Relaxed surfaces of Er2Ru2Sn (C2/c)

Miller indices refer to the conventional cell with roughly a = 10.0 Å, b = 5.4 Å, c = 8.0 Å, beta = 106.3°. A slab's termination, or an adsorbate's site, needn't be the most stable one. Unless it was free, the lattice is the bulk crystal's, which may come from another functional.

A (11-1) slab with N added as an adsorbate (8 Er, 1 N, 8 Ru and 4 Sn atoms), relaxed in RPBE with the first 11 atoms held:
21
Lattice="5.7761 0 0 1.1685 8.6742 0 0 0 23.064" pbc="T T F"
Sn 3.43 5.695 6.393
Er 3.425 2.401 6.819
Ru 3.37 8.249 7.234
Er 6.346 7.054 7.421
Ru 5.17 4.334 8.001
Ru 1.841 4.283 8.183
Er 0.616 1.557 8.752
Ru 3.596 0.387 8.986
Er 3.551 6.344 9.606
Sn 3.622 3.042 9.868
Sn 6.446 7.756 10.696
Er 0.782 4.447 10.934
Ru 5.388 1.771 11.543
Er 2.339 0.495 11.7
Ru 2.445 6.395 12.278
Ru 4.867 6.543 12.578
Er 3.721 3.72 13.151
Ru 1.017 2.47 13.418
N 2.792 1.659 13.676
Er 4.633 0.387 13.877
Sn 0.831 5.128 14.121

A (11-1) slab with N added as an adsorbate (8 Er, 1 N, 8 Ru and 4 Sn atoms), relaxed in RPBE with the first 11 atoms held:
21
Lattice="5.7761 0 0 1.1685 8.6742 0 0 0 23.064" pbc="T T F"
Sn 3.43 5.695 6.393
Er 3.425 2.401 6.819
Ru 3.37 8.249 7.234
Er 6.346 7.054 7.421
Ru 5.17 4.334 8.001
Ru 1.841 4.283 8.183
Er 0.616 1.557 8.752
Ru 3.596 0.387 8.986
Er 3.551 6.344 9.606
Sn 3.622 3.042 9.868
Sn 6.446 7.756 10.696
Er 0.702 4.46 10.939
Ru 5.302 1.731 11.55
Er 2.519 0.503 11.842
Ru 2.379 6.459 12.371
Ru 4.837 6.487 12.533
Er 3.669 3.672 13.26
Ru 0.784 2.546 13.42
N 2.437 1.828 13.69
Er 6.541 8.369 13.735
Sn 0.752 5.124 14.176

A (11-1) slab (8 Er, 8 Ru and 4 Sn atoms), relaxed in RPBE with the first 11 atoms held:
20
Lattice="5.7761 0 0 1.1685 8.6742 0 0 0 23.064" pbc="T T F"
Sn 3.43 5.695 6.393
Er 3.425 2.401 6.819
Ru 3.37 8.249 7.234
Er 6.346 7.054 7.421
Ru 5.17 4.334 8.001
Ru 1.841 4.283 8.183
Er 0.616 1.557 8.752
Ru 3.596 0.387 8.986
Er 3.551 6.344 9.606
Sn 3.622 3.042 9.868
Sn 6.446 7.756 10.696
Er 0.745 4.455 10.95
Ru 5.313 1.74 11.581
Er 2.511 0.567 11.809
Ru 2.455 6.517 12.375
Ru 4.899 6.469 12.572
Er 3.726 3.746 13.145
Ru 0.931 2.551 13.335
Er 6.647 8.395 13.743
Sn 0.87 5.102 14.164
